Relaxed crystal structures

UIrSi (Pnma), relaxed in PBE:
{"group": "Pnma", "cell": {"a": 7.417, "b": 3.857, "c": 7.126}, "sites": [["U", "4c", 0.0015, 0.25, 0.6342], ["Ir", "4c", 0.1309, 0.25, 0.0729], ["Si", "4c", 0.7993, 0.25, 0.1257]]}

ZrIrSi (Pnma), no spin, relaxed in PBE:
{"group": "Pnma", "cell": {"a": 6.581, "b": 3.976, "c": 7.436}, "sites": [["Zr", "4c", 0.018, 0.25, 0.6818], ["Ir", "4c", 0.1515, 0.25, 0.0653], ["Si", "4c", 0.7785, 0.25, 0.1185]]}

UFe2Si2 (I4/mmm), relaxed in PBE:
{"group": "I4/mmm", "cell": {"a": 3.955, "c": 9.272}, "sites": [["U", "2a", 0, 0, 0], ["Fe", "4d", 0, 0.5, 0.25], ["Si", "4e", 0, 0, 0.3695]]}

UOTe (P4/nmm), relaxed in PBE:
{"group": "P4/nmm", "origin": 2, "cell": {"a": 3.883, "c": 8.875}, "sites": [["U", "2c", 0.25, 0.25, 0.1428], ["O", "2a", 0.75, 0.25, 0], ["Te", "2c", 0.25, 0.25, 0.6679]]}
